Relaxed structures from a DFT study of cleavage through a sheet of As on Co sites in the (0001) plane of Co (P63/mmc); 4.78 As per nm² or 1 per 4 primitive cells of the plane, neutral cell, cut between atomic planes 1.98 Å apart

They can include metastable forms, forms that only their symmetry keeps from distorting, and reference structures, such as a clean host or a free molecule. Many lattices were held, and may come from another functional. Learned potentials proposed many of the starting structures, and made any amorphous part.

A slab (1 As and 31 Co atoms, net moment 48.6 μB), relaxed in PBEsol with the first 8 atoms held:
32
Lattice="4.9146 0 0 2.4573 4.2562 0 0 0 26.4" pbc="T T F"
Co 1.228 0.71 12.203
Co 3.686 0.71 12.203
Co 2.457 2.838 12.203
Co 4.914 2.838 12.203
Co 2.457 1.419 14.188
Co 4.914 1.419 14.188
Co 3.686 3.547 14.188
Co 6.143 3.547 14.188
Co 2.457 1.419 6.294
Co 4.915 1.419 6.294
Co 3.686 3.547 6.296
Co 6.143 3.547 6.294
Co 1.228 0.709 8.223
Co 3.686 0.71 8.223
Co 2.457 2.838 8.223
Co 4.914 2.838 8.223
Co 2.458 1.419 10.234
Co 4.914 1.419 10.234
Co 3.686 3.547 10.234
Co 6.143 3.548 10.234
Co 1.228 0.717 16.171
Co 3.686 0.71 16.163
Co 2.451 2.834 16.171
Co 4.921 2.834 16.171
Co 2.459 1.418 18.148
Co 4.913 1.418 18.148
Co 3.686 3.547 18.143
Co 6.143 3.549 18.148
Co 1.228 0.707 20.099
Co 2.46 2.839 20.099
Co 4.912 2.839 20.099
As 3.686 0.71 20.289

A periodic cell of the crystal with a sheet of the guest (Co31As, net moment 47.1 μB), relaxed in PBEsol with its height free:
{"group": "P-6m2", "cell": {"a": 4.915, "c": 15.939}, "sites": [["As", "1d", "1/3", "2/3", 0.5], ["Co", "1c", "1/3", "2/3", 0], ["Co", "2h", "1/3", "2/3", 0.2491], ["Co", "2i", "2/3", "1/3", 0.1246], ["Co", "2i", "2/3", "1/3", 0.374], ["Co", "3j", 0.3333, 0.1666, 0], ["Co", "3k", 0.3355, 0.1678, 0.5], ["Co", "6n", 0.1656, 0.3312, 0.3721], ["Co", "6n", 0.1665, 0.333, 0.1243], ["Co", "6n", 0.3327, 0.1663, 0.2492]]}
